Relaxed point defects in LaCu3Ti4O12 (Im-3)

Each is one defect in a periodic cell, named by the atoms that it adds and removes. Nearby atoms may have rearranged, and its site needn't be the most stable one. Unless it was free, the lattice is the bulk crystal's, which may come from another functional.

One O vacancy (Cu12La4O47Ti16, net moment 6 μB), relaxed in r2SCAN:
79
Lattice="7.4621 7.4621 0 0 -7.4621 7.4621 7.4621 0 -7.4621" pbc="T T T"
O 9.85 3.682 -5.951
O 12.546 3.727 -5.948
Ti 9.583 1.79 -5.558
Ti 13.057 5.594 -5.607
O 6.145 0.053 -5.259
O 8.779 0.053 -5.259
O 11.189 5.949 -5.085
O 11.265 1.451 -5.017
O 8.968 2.369 -3.778
Cu 7.462 -3.696 -3.71
Cu 7.462 0.036 -3.732
O 13.458 2.392 -3.71
La 11.212 3.767 -3.701
O 8.964 5.077 -3.733
O 13.419 5.102 -3.739
Cu 11.149 7.425 -3.675
O 11.187 5.954 -2.363
O 11.21 1.523 -2.348
O 6.104 0.024 -2.239
O 8.82 0.024 -2.239
Ti 5.617 -1.863 -1.859
Ti 9.308 -1.863 -1.859
Ti 5.603 1.871 -1.874
Ti 9.321 1.871 -1.874
Ti 13.063 1.88 -1.86
Ti 9.329 5.597 -1.869
O 9.838 3.74 -1.504
O 12.55 3.746 -1.503
O 7.462 -2.163 -1.398
O 7.462 2.243 -1.366
O 7.462 5.269 -1.348
O 7.462 -5.228 -1.17
Cu 3.731 -3.723 -0.003
Cu 11.193 -3.723 -0.003
O 5.245 -1.352 0.002
O 9.679 -1.352 0.002
O 2.23 -1.345 0.002
O 12.694 -1.345 0.002
Cu 3.745 -0.009 -0.023
La 7.462 -0.014 -0.019
Cu 11.179 -0.009 -0.023
O 2.219 1.356 0.037
O 5.242 1.359 0.014
O 9.682 1.359 0.014
O 12.705 1.356 0.037
Cu 7.462 3.762 -0.029
La 7.462 7.439 -0.019
Cu 7.462 -3.767 0.058
O 7.462 -2.3 1.347
O 7.462 2.256 1.331
O 7.462 5.241 1.353
O 5.074 -3.78 1.511
O 2.378 -3.735 1.514
Ti 5.341 -5.672 1.904
Ti 1.867 -1.868 1.855
Ti 5.6 -1.872 1.866
Ti 9.324 -1.872 1.866
Ti 5.668 1.885 1.855
Ti 9.257 1.885 1.855
O 6.133 -0.007 2.221
O 8.791 -0.007 2.221
O 3.659 -6.011 2.445
O 3.735 -1.513 2.377
O 5.956 -5.093 3.685
Cu 7.462 -3.75 3.685
O 1.506 -2.36 3.723
O 5.96 -2.385 3.729
Cu 7.462 -0.005 3.736
O 1.467 -5.07 3.752
La 3.712 -3.695 3.761
Cu 3.776 -0.037 3.787
O 3.714 -5.939 5.114
O 3.737 -1.508 5.099
O 6.116 0.023 5.236
O 8.808 0.023 5.236
Ti 1.861 -5.582 5.602
Ti 5.595 -1.866 5.593
O 2.374 -3.716 5.959
O 5.086 -3.722 5.958
